Relaxed structures from a DFT study of the Σ75 (7-51)[11-2] symmetric tilt grain boundary in CsCl-type RuAl

They can include metastable forms and reference structures, such as a clean host or a free molecule. Learned potentials proposed many of the starting structures, and made any amorphous part.

One form of the boundary (70 Al and 70 Ru atoms), relaxed in r2SCAN:
140
Lattice="7.3069 0 0 3.6535 10.5466 0 0 0 24.7483" pbc="T T T"
Ru 8.499 7.169 0.179
Al 3.652 8.015 0.323
Ru 6.099 8.841 0.471
Al 8.528 9.704 0.636
Ru 0 0 0.785
Al 2.432 0.843 0.934
Ru 4.861 1.705 1.1
Al 7.308 2.531 1.248
Ru 2.461 3.378 1.392
Al 4.858 4.227 1.647
Ru 7.282 5.073 1.8
Al 2.398 5.899 2.031
Ru 4.823 6.738 2.211
Al 7.294 7.545 2.458
Ru 9.74 8.389 2.598
Al 4.903 9.228 2.698
Ru 7.34 10.086 2.831
Al 6.104 0.42 2.964
Ru 1.218 1.237 3.126
Al 3.631 2.124 3.31
Ru 6.072 3.001 3.509
Al 8.513 3.738 3.487
Ru 3.548 4.668 3.955
Al 5.95 5.507 4.046
Ru 8.502 6.169 4.51
Al 3.653 7.115 4.643
Ru 6.096 7.928 4.724
Al 8.533 8.768 4.838
Ru 3.681 9.656 4.913
Al 6.134 10.508 4.908
Ru 4.91 0.864 5.138
Al 7.274 1.742 5.262
Ru 2.263 2.734 5.538
Al 4.851 3.428 5.622
Ru 7.438 4.396 5.778
Ru 1.183 0.433 6.972
Al 3.524 1.31 6.972
Al 2.53 5.025 6.972
Ru 4.968 5.689 6.972
Al 7.291 6.872 6.972
Ru 9.753 7.598 6.972
Al 4.861 8.362 6.972
Ru 7.259 9.392 6.972
Al 9.685 10.129 6.972
Ru 7.438 4.396 8.166
Al 4.851 3.428 8.323
Ru 2.263 2.734 8.407
Al 7.274 1.742 8.683
Ru 4.91 0.864 8.806
Ru 3.681 9.656 9.032
Al 6.134 10.508 9.037
Al 8.533 8.768 9.107
Ru 6.096 7.928 9.221
Al 3.653 7.115 9.301
Ru 8.502 6.169 9.435
Al 5.95 5.507 9.898
Ru 3.548 4.668 9.99
Ru 6.072 3.001 10.436
Al 8.513 3.738 10.458
Al 3.631 2.124 10.634
Ru 1.218 1.237 10.818
Al 6.104 0.42 10.981
Ru 7.34 10.086 11.114
Al 4.903 9.228 11.247
Ru 9.74 8.389 11.346
Al 7.294 7.545 11.486
Ru 4.823 6.738 11.734
Al 2.398 5.899 11.913
Ru 7.282 5.073 12.144
Al 4.858 4.227 12.297
Ru 2.461 3.378 12.553
Al 7.308 2.531 12.697
Ru 4.861 1.705 12.845
Al 2.432 0.843 13.01
Ru 0 0 13.159
Al 8.528 9.704 13.309
Ru 6.099 8.841 13.474
Al 3.652 8.015 13.622
Ru 8.499 7.169 13.766
Al 6.102 6.32 14.021
Ru 3.678 5.474 14.175
Al 8.562 4.648 14.405
Ru 6.137 3.808 14.585
Al 3.666 3.001 14.832
Ru 1.221 2.157 14.973
Al 6.058 1.319 15.072
Ru 3.62 0.461 15.205
Al 4.856 10.126 15.338
Ru 9.742 9.309 15.5
Al 7.329 8.423 15.684
Al 2.447 6.809 15.861
Ru 4.888 7.546 15.883
Ru 7.412 5.878 16.329
Al 5.011 5.04 16.42
Ru 2.459 4.377 16.884
Al 7.308 3.432 17.018
Ru 4.864 2.619 17.098
Al 2.427 1.778 17.212
Al 4.826 0.039 17.282
Ru 7.279 0.89 17.287
Ru 6.051 9.683 17.512
Al 3.687 8.804 17.636
Ru 8.697 7.813 17.912
Al 6.109 7.119 17.996
Ru 3.522 6.151 18.153
Al 1.275 0.417 19.346
Ru 3.702 1.155 19.346
Al 6.099 2.184 19.346
Ru 1.208 2.948 19.346
Al 3.669 3.675 19.346
Ru 5.992 4.857 19.346
Al 8.43 5.522 19.346
Al 7.436 9.237 19.346
Ru 9.777 10.113 19.346
Ru 3.522 6.151 20.54
Al 6.109 7.119 20.697
Ru 8.697 7.813 20.781
Al 3.687 8.804 21.057
Ru 6.051 9.683 21.181
Al 4.826 0.039 21.411
Ru 7.279 0.89 21.406
Al 2.427 1.778 21.481
Ru 4.864 2.619 21.595
Al 7.308 3.432 21.675
Ru 2.459 4.377 21.809
Al 5.011 5.04 22.273
Ru 7.412 5.878 22.364
Al 2.447 6.809 22.832
Ru 4.888 7.546 22.81
Al 7.329 8.423 23.009
Ru 9.742 9.309 23.192
Al 4.856 10.126 23.355
Ru 3.62 0.461 23.488
Al 6.058 1.319 23.621
Ru 1.221 2.157 23.72
Al 3.666 3.001 23.861
Ru 6.137 3.808 24.108
Al 8.562 4.648 24.287
Ru 3.678 5.474 24.518
Al 6.102 6.32 24.672

One form of the boundary (70 Al and 70 Ru atoms), relaxed in r2SCAN:
140
Lattice="7.3069 0 0 3.6535 10.5466 0 0 0 24.8137" pbc="T T T"
Ru 7.108 7.889 0.131
Al 9.567 8.735 0.284
Ru 4.706 9.562 0.416
Al 7.139 10.418 0.596
Ru 5.91 0.71 0.765
Al 1.055 1.543 0.945
Ru 3.474 2.401 1.099
Al 5.922 3.239 1.271
Ru 8.35 4.094 1.465
Al 3.457 4.937 1.678
Ru 5.891 5.767 1.856
Al 8.3 6.624 2.089
Ru 3.455 7.448 2.244
Al 5.912 8.281 2.392
Ru 8.366 9.13 2.516
Al 3.521 9.973 2.633
Ru 2.272 0.274 2.825
Al 4.669 1.141 2.994
Ru 7.121 1.975 3.151
Al 2.231 2.832 3.329
Ru 4.682 3.675 3.505
Al 7.142 4.497 3.675
Ru 2.229 5.359 3.976
Al 4.659 6.223 4.163
Ru 7.119 6.999 4.381
Al 9.588 7.84 4.552
Ru 4.729 8.733 4.663
Al 7.185 9.52 4.681
Ru 9.613 10.389 4.825
Al 1.006 0.742 4.993
Ru 3.372 1.584 5.236
Al 5.844 2.363 5.274
Al 3.428 4.044 5.643
Ru 8.245 3.241 5.737
Ru 5.894 4.823 5.931
Al 8.452 5.88 6.283
Ru 3.548 6.617 6.733
Al 5.973 7.554 6.669
Al 4.8 0.378 6.806
Al 3.558 9.225 6.792
Ru 6.04 10.144 6.835
Ru 8.425 8.439 6.85
Ru 1.475 3.634 7.986
Al 4.016 4.477 8.057
Ru 6.592 5.314 8.089
Al 6.285 2.653 8.219
Ru 3.748 1.944 8.302
Al 1.37 1.067 8.58
Ru 6.27 0.084 8.7
Ru 5.014 8.948 8.961
Al 7.461 9.82 8.961
Al 9.86 8.06 9.088
Ru 7.381 7.232 9.246
Al 4.9 6.502 9.639
Ru 2.542 5.612 9.689
Ru 5.109 3.935 10.128
Al 7.569 4.663 10.211
Ru 7.486 2.204 10.438
Al 2.651 3.083 10.354
Al 5.019 1.404 10.57
Ru 2.605 0.548 10.768
Al 3.844 10.229 10.938
Ru 8.705 9.392 11.094
Al 6.25 8.555 11.262
Ru 3.779 7.733 11.451
Al 8.67 6.879 11.607
Ru 6.252 6.044 11.836
Al 3.834 5.197 11.98
Ru 8.758 4.335 12.265
Al 6.291 3.502 12.401
Ru 3.853 2.657 12.538
Al 1.393 1.812 12.691
Ru 6.254 0.985 12.823
Al 3.821 0.129 13.003
Ru 5.051 9.836 13.172
Al 9.906 9.004 13.352
Ru 7.487 8.145 13.506
Al 5.038 7.308 13.678
Ru 2.61 6.453 13.872
Al 7.503 5.609 14.085
Ru 5.07 4.779 14.262
Al 2.661 3.923 14.496
Ru 7.506 3.098 14.651
Al 5.048 2.266 14.799
Ru 2.595 1.417 14.923
Al 7.439 0.573 15.04
Ru 8.688 10.273 15.232
Al 6.291 9.406 15.4
Ru 3.839 8.572 15.558
Al 8.73 7.715 15.736
Ru 6.278 6.872 15.912
Al 3.819 6.05 16.082
Ru 8.731 5.188 16.383
Al 6.302 4.323 16.57
Ru 3.841 3.548 16.788
Al 1.373 2.706 16.959
Al 3.775 1.026 17.088
Ru 6.232 1.814 17.07
Ru 1.347 0.157 17.231
Al 9.954 9.805 17.399
Ru 7.589 8.963 17.642
Al 5.117 8.184 17.681
Al 7.533 6.502 18.05
Ru 2.716 7.306 18.144
Ru 5.067 5.723 18.338
Al 2.508 4.666 18.69
Al 4.987 2.993 19.075
Ru 7.413 3.93 19.14
Ru 4.921 0.403 19.242
Al 7.402 1.322 19.199
Al 6.16 10.169 19.213
Ru 2.535 2.108 19.257
Ru 9.486 6.913 20.393
Ru 4.368 5.232 20.495
Al 6.944 6.07 20.464
Al 4.676 7.894 20.626
Ru 7.212 8.603 20.709
Al 9.591 9.479 20.987
Ru 4.691 10.462 21.107
Al 3.499 0.726 21.368
Ru 5.946 1.599 21.368
Al 1.1 2.486 21.494
Ru 3.579 3.315 21.653
Al 6.061 4.044 22.046
Ru 8.419 4.934 22.096
Ru 5.851 6.612 22.535
Al 3.392 5.884 22.618
Al 8.309 7.463 22.761
Ru 3.474 8.342 22.844
Al 5.942 9.143 22.977
Ru 8.356 9.999 23.175
Al 7.116 0.318 23.345
Ru 2.256 1.155 23.5
Al 4.71 1.992 23.669
Ru 7.182 2.814 23.858
Al 2.29 3.668 24.014
Ru 4.708 4.503 24.243
Al 7.127 5.35 24.387
Ru 2.202 6.211 24.672
Al 4.669 7.044 24.808

One form of the boundary (72 Al and 72 Ru atoms), relaxed in r2SCAN:
144
Lattice="7.3069 0 0 3.6535 10.5466 0 0 0 25.5216" pbc="T T T"
Al 6.226 6.202 0.026
Ru 8.66 7.042 0.177
Al 3.775 7.892 0.382
Ru 6.234 8.716 0.532
Al 8.675 9.552 0.7
Ru 3.803 10.395 0.874
Al 2.608 0.678 1.066
Ru 5.029 1.527 1.196
Al 7.463 2.385 1.364
Ru 2.602 3.236 1.506
Al 5.046 4.066 1.691
Ru 7.463 4.938 1.861
Al 2.54 5.801 2.131
Ru 5.001 6.612 2.27
Al 7.436 7.443 2.481
Ru 9.863 8.288 2.67
Al 5.02 9.107 2.818
Ru 7.46 9.947 2.965
Al 6.24 0.272 3.09
Ru 1.367 1.103 3.244
Al 3.788 1.97 3.406
Ru 6.245 2.821 3.59
Al 1.376 3.688 3.652
Ru 3.844 4.511 3.912
Al 6.308 5.318 4.079
Ru 8.651 6.193 4.452
Al 3.787 7.028 4.577
Ru 6.209 7.809 4.801
Al 8.617 8.668 5.011
Ru 3.735 9.525 5.061
Al 6.182 10.355 5.136
Ru 4.972 0.687 5.303
Al 7.36 1.522 5.368
Ru 2.423 2.48 5.578
Al 5.009 3.163 5.735
Ru 7.671 4.004 6.109
Al 2.762 4.946 6.053
Ru 5.207 5.556 6.372
Al 7.456 6.721 6.888
Al 4.951 8.421 7.021
Al 3.584 1.225 7.218
Ru 2.585 7.395 7.173
Al 9.741 10.061 7.239
Ru 1.198 0.441 7.255
Ru 7.33 9.273 7.283
Ru 6.929 4.48 8.354
Al 2.181 5.244 8.505
Ru 2.221 2.744 8.639
Ru 4.859 6.3 8.572
Al 4.648 3.501 8.715
Al 7.179 1.908 8.965
Ru 4.844 0.923 9.172
Al 2.399 0.111 9.391
Ru 3.606 9.819 9.423
Ru 5.919 8.051 9.645
Al 8.422 8.968 9.59
Ru 8.245 6.498 10.138
Al 3.286 7.378 10.1
Ru 3.489 4.799 10.535
Al 5.977 5.493 10.6
Al 8.353 3.927 10.685
Ru 5.938 3.038 10.895
Al 3.487 2.256 10.994
Ru 1.091 1.404 11.195
Al 6.003 0.534 11.395
Ru 7.19 10.266 11.56
Al 4.742 9.408 11.707
Ru 9.547 8.607 11.917
Al 7.103 7.75 12.057
Ru 4.691 6.899 12.24
Al 2.26 6.057 12.381
Ru 7.205 5.183 12.664
Al 4.735 4.345 12.786
Ru 2.3 3.505 12.938
Al 7.186 2.655 13.143
Ru 4.727 1.831 13.293
Al 2.286 0.994 13.461
Ru 7.157 0.152 13.635
Al 8.353 9.868 13.826
Ru 5.931 9.02 13.957
Al 3.497 8.161 14.125
Ru 8.358 7.311 14.267
Al 5.914 6.48 14.451
Ru 3.498 5.608 14.622
Al 8.42 4.746 14.891
Ru 5.96 3.934 15.03
Al 3.524 3.103 15.242
Ru 1.098 2.258 15.431
Al 5.94 1.44 15.578
Ru 3.501 0.6 15.726
Al 4.72 10.275 15.851
Ru 9.593 9.444 16.005
Al 7.172 8.577 16.167
Al 9.584 6.859 16.413
Ru 4.715 7.725 16.35
Ru 7.116 6.036 16.673
Al 4.652 5.228 16.839
Ru 2.309 4.353 17.212
Al 7.174 3.519 17.338
Ru 4.751 2.738 17.562
Ru 7.225 1.022 17.822
Al 2.343 1.879 17.772
Al 4.779 0.191 17.897
Al 3.6 9.024 18.128
Ru 5.988 9.859 18.064
Ru 8.537 8.066 18.339
Al 5.951 7.383 18.496
Al 8.198 5.601 18.814
Ru 3.289 6.542 18.87
Ru 5.753 4.99 19.133
Al 3.505 3.826 19.648
Al 6.01 2.126 19.782
Ru 8.375 3.152 19.934
Al 1.22 0.485 20
Ru 3.631 1.274 20.044
Al 7.376 9.321 19.979
Ru 9.763 10.105 20.015
Ru 4.031 6.066 21.115
Ru 6.101 4.247 21.333
Al 8.779 5.302 21.266
Ru 8.74 7.802 21.399
Al 6.313 7.045 21.476
Al 3.781 8.638 21.726
Ru 6.117 9.623 21.933
Ru 7.354 0.727 22.184
Al 8.561 10.436 22.152
Al 2.539 1.579 22.351
Ru 5.041 2.495 22.406
Al 7.674 3.169 22.861
Ru 2.715 4.048 22.899
Ru 7.472 5.748 23.295
Al 4.984 5.054 23.361
Al 2.608 6.62 23.446
Ru 5.023 7.508 23.656
Al 7.473 8.29 23.755
Ru 9.869 9.143 23.956
Al 4.957 10.013 24.156
Ru 3.771 0.281 24.321
Al 6.218 1.139 24.468
Ru 1.414 1.939 24.678
Al 3.858 2.796 24.818
Ru 6.27 3.648 25.001
Al 8.7 4.49 25.142
Ru 3.756 5.364 25.425

One form of the boundary (72 Al and 72 Ru atoms), relaxed in r2SCAN:
144
Lattice="7.3069 0 0 3.6535 10.5466 0 0 0 25.3992" pbc="T T T"
Ru 8.564 7.165 0.153
Al 3.704 7.977 0.355
Ru 6.137 8.837 0.496
Al 8.548 9.697 0.69
Ru 3.714 10.524 0.812
Al 2.516 0.829 0.915
Ru 4.941 1.675 1.126
Al 7.382 2.527 1.263
Ru 2.525 3.356 1.42
Al 4.979 4.193 1.582
Ru 7.375 5.066 1.819
Al 2.462 5.924 2.007
Ru 4.92 6.707 2.24
Al 7.332 7.564 2.455
Ru 9.764 8.412 2.597
Al 4.93 9.193 2.772
Ru 7.351 10.075 2.905
Al 6.155 0.387 2.994
Ru 1.315 1.211 3.101
Al 3.693 2.109 3.345
Ru 6.146 2.979 3.532
Al 8.61 3.787 3.569
Ru 3.737 4.661 3.805
Al 6.18 5.457 4.112
Ru 8.54 6.297 4.397
Al 3.687 7.189 4.483
Ru 6.118 7.9 4.87
Al 8.538 8.779 4.946
Ru 3.671 9.607 5.009
Ru 4.912 0.814 5.147
Al 7.4 1.573 5.121
Al 6.121 10.495 5.064
Ru 2.343 2.656 5.585
Al 4.813 3.447 5.652
Ru 7.628 4.211 6.013
Al 2.788 5.215 5.955
Ru 1.164 0.548 7.148
Al 3.687 1.323 7.141
Ru 6.308 2.243 7.128
Al 7.232 6.785 7.229
Ru 9.687 7.536 7.173
Al 4.795 8.442 7.158
Ru 7.229 9.365 7.154
Al 9.675 10.152 7.162
Ru 4.785 5.803 7.639
Ru 7.196 4.331 8.37
Al 2.347 5.073 8.371
Al 4.701 3.422 8.648
Ru 2.281 2.578 8.706
Ru 4.862 0.837 9.162
Al 7.31 1.618 9.182
Ru 3.612 9.63 9.321
Al 6.063 10.528 9.25
Al 8.471 8.815 9.365
Ru 6.027 7.986 9.482
Al 3.587 7.138 9.666
Ru 8.376 6.36 9.966
Al 5.941 5.544 10.197
Ru 3.578 4.675 10.446
Al 8.464 3.806 10.647
Ru 6.02 2.997 10.803
Al 3.582 2.138 10.952
Ru 1.205 1.244 11.212
Al 6.061 0.41 11.327
Ru 7.26 10.113 11.411
Al 4.829 9.25 11.56
Ru 9.668 8.42 11.676
Al 7.188 7.615 11.875
Ru 4.76 6.773 12.055
Al 2.336 5.926 12.27
Ru 7.239 5.096 12.449
Al 4.826 4.238 12.683
Ru 2.396 3.381 12.852
Al 7.256 2.57 13.055
Ru 4.824 1.709 13.195
Al 2.413 0.85 13.39
Ru 7.246 0.023 13.512
Al 8.444 9.717 13.615
Ru 6.019 8.872 13.826
Al 3.579 8.019 13.962
Ru 8.436 7.19 14.12
Al 5.981 6.353 14.282
Ru 3.585 5.481 14.519
Al 8.499 4.622 14.707
Ru 6.04 3.839 14.94
Al 3.629 2.983 15.155
Ru 1.196 2.134 15.297
Al 6.03 1.354 15.472
Ru 3.609 0.471 15.604
Al 4.805 10.16 15.694
Ru 9.646 9.335 15.8
Al 7.267 8.437 16.044
Ru 4.814 7.567 16.231
Al 2.351 6.76 16.269
Ru 7.223 5.885 16.505
Al 4.781 5.089 16.812
Ru 2.421 4.249 17.097
Al 7.274 3.358 17.183
Al 2.422 1.767 17.646
Ru 4.843 2.646 17.57
Ru 7.289 0.939 17.709
Al 4.84 0.052 17.764
Al 3.56 8.973 17.821
Ru 6.048 9.733 17.847
Ru 8.618 7.891 18.284
Al 6.147 7.099 18.352
Al 8.173 5.331 18.655
Ru 3.333 6.336 18.713
Ru 4.653 8.304 19.827
Al 7.273 9.224 19.841
Ru 9.796 9.998 19.847
Al 1.285 0.394 19.862
Ru 3.732 1.182 19.854
Al 6.166 2.104 19.857
Ru 1.274 3.01 19.872
Al 3.728 3.761 19.929
Ru 6.175 4.744 20.338
Al 8.614 5.473 21.071
Ru 3.764 6.215 21.07
Al 6.259 7.125 21.348
Ru 8.68 7.968 21.405
Al 4.897 0.018 21.95
Al 3.651 8.929 21.882
Ru 6.099 9.71 21.862
Ru 7.348 0.917 22.021
Al 2.489 1.732 22.065
Ru 4.934 2.561 22.182
Al 7.374 3.408 22.365
Ru 2.584 4.187 22.666
Al 5.019 5.002 22.896
Ru 7.382 5.872 23.146
Al 2.496 6.74 23.346
Ru 4.94 7.55 23.503
Al 7.378 8.409 23.652
Ru 9.755 9.302 23.911
Al 4.899 10.137 24.027
Ru 3.701 0.433 24.11
Al 6.131 1.297 24.259
Ru 1.293 2.127 24.375
Al 3.772 2.931 24.574
Ru 6.201 3.774 24.755
Al 8.625 4.62 24.969
Ru 3.721 5.45 25.148
Al 6.135 6.309 25.383

The cleaved cell (70 Al and 70 Ru atoms, net moment 5.5 μB), relaxed in r2SCAN:
140
Lattice="7.3069 0 0 3.6535 10.5466 0 0 0 37.7483" pbc="T T F"
Ru 7.569 4.158 6.942
Al 4.989 3.309 6.985
Ru 2.397 2.667 7.194
Al 7.277 1.618 7.325
Ru 4.84 0.836 7.409
Al 2.41 0.049 7.62
Ru 3.644 9.675 7.769
Al 8.502 8.825 7.938
Ru 6.052 8.048 8.077
Ru 8.449 6.22 8.349
Al 3.604 7.149 8.297
Al 6.012 5.49 8.617
Ru 3.581 4.607 8.673
Ru 6.116 2.967 9.158
Al 8.53 3.76 9.174
Al 3.678 2.083 9.349
Ru 1.213 1.258 9.509
Al 6.059 0.427 9.643
Ru 7.287 10.117 9.814
Al 4.855 9.272 10.002
Ru 9.717 8.436 10.143
Al 7.281 7.59 10.284
Ru 4.851 6.732 10.489
Al 2.428 5.9 10.653
Ru 7.288 5.077 10.869
Al 4.872 4.222 11.004
Ru 2.469 3.366 11.272
Al 7.317 2.537 11.414
Ru 4.86 1.713 11.558
Al 2.414 0.845 11.721
Ru 7.283 0.027 11.869
Al 8.496 9.723 12.027
Ru 6.085 8.858 12.213
Al 3.655 8.024 12.353
Ru 8.508 7.174 12.503
Al 6.116 6.324 12.759
Ru 3.687 5.472 12.897
Al 8.567 4.657 13.122
Ru 6.141 3.809 13.301
Al 3.667 3.013 13.563
Ru 1.219 2.168 13.694
Al 6.055 1.327 13.799
Ru 3.613 0.476 13.922
Al 4.843 10.142 14.056
Ru 9.738 9.321 14.221
Al 7.33 8.431 14.411
Al 2.454 6.812 14.59
Ru 4.889 7.553 14.608
Al 5.014 5.045 15.143
Ru 7.42 5.883 15.058
Ru 2.459 4.384 15.612
Al 7.307 3.44 15.749
Ru 4.866 2.626 15.827
Al 2.428 1.786 15.937
Al 4.82 0.043 16.002
Ru 7.276 0.899 16.013
Ru 6.046 9.693 16.23
Al 3.681 8.809 16.355
Ru 8.692 7.817 16.638
Al 6.105 7.122 16.723
Ru 3.521 6.153 16.88
Al 1.279 0.42 18.073
Ru 3.703 1.163 18.075
Al 6.097 2.192 18.079
Ru 1.209 2.95 18.071
Al 3.669 3.68 18.075
Ru 5.993 4.861 18.086
Al 8.432 5.531 18.099
Al 7.429 9.248 18.068
Ru 9.778 10.123 18.067
Ru 3.531 6.157 19.263
Al 6.12 7.128 19.425
Ru 8.699 7.83 19.499
Al 3.689 8.815 19.785
Ru 6.054 9.693 19.913
Al 4.827 0.046 20.139
Ru 7.277 0.896 20.13
Al 2.424 1.784 20.21
Ru 4.858 2.623 20.329
Al 7.311 3.438 20.383
Ru 2.469 4.376 20.528
Al 5.023 5.045 20.989
Ru 7.422 5.876 21.083
Al 2.459 6.814 21.54
Ru 4.896 7.556 21.536
Al 7.336 8.43 21.729
Ru 9.743 9.318 21.919
Al 4.844 10.148 22.083
Ru 3.613 0.476 22.222
Al 6.05 1.314 22.353
Ru 1.211 2.173 22.452
Al 3.66 3.002 22.613
Ru 6.153 3.794 22.823
Al 8.586 4.649 23.015
Ru 3.696 5.471 23.224
Al 6.131 6.315 23.377
Ru 8.517 7.174 23.621
Al 3.66 8.029 23.785
Ru 6.092 8.872 23.927
Al 8.515 9.727 24.105
Ru 7.296 0.034 24.276
Al 2.414 0.87 24.431
Ru 4.855 1.715 24.604
Al 7.317 2.54 24.765
Ru 2.456 3.378 24.928
Al 4.895 4.221 25.095
Ru 7.327 5.057 25.268
Al 2.451 5.912 25.463
Ru 4.878 6.741 25.627
Al 7.3 7.602 25.821
Ru 9.741 8.456 26.015
Al 4.869 9.289 26.15
Ru 7.321 10.138 26.323
Al 6.094 0.442 26.507
Ru 1.22 1.274 26.67
Al 3.645 2.12 26.885
Ru 6.078 2.969 26.999
Al 8.526 3.803 27.167
Ru 3.651 4.64 27.341
Al 6.09 5.487 27.498
Ru 8.518 6.321 27.676
Al 3.643 7.165 27.871
Ru 6.068 8.01 28.015
Al 8.512 8.842 28.235
Ru 3.69 9.739 28.464
Al 6.162 10.544 28.48
Ru 4.927 0.861 28.796
Al 7.297 1.785 28.852
Ru 2.385 2.557 29.17
Al 4.846 3.363 29.205
Ru 7.305 4.26 29.407
Al 2.441 5.065 29.563
Ru 4.882 5.848 29.739
Al 7.291 6.752 29.888
Ru 9.715 7.54 30.101
Al 4.84 8.27 30.266
Ru 7.208 9.241 30.446
Ru 1.082 0.255 30.586
Al 9.585 9.972 30.618
Al 3.498 1.115 30.806
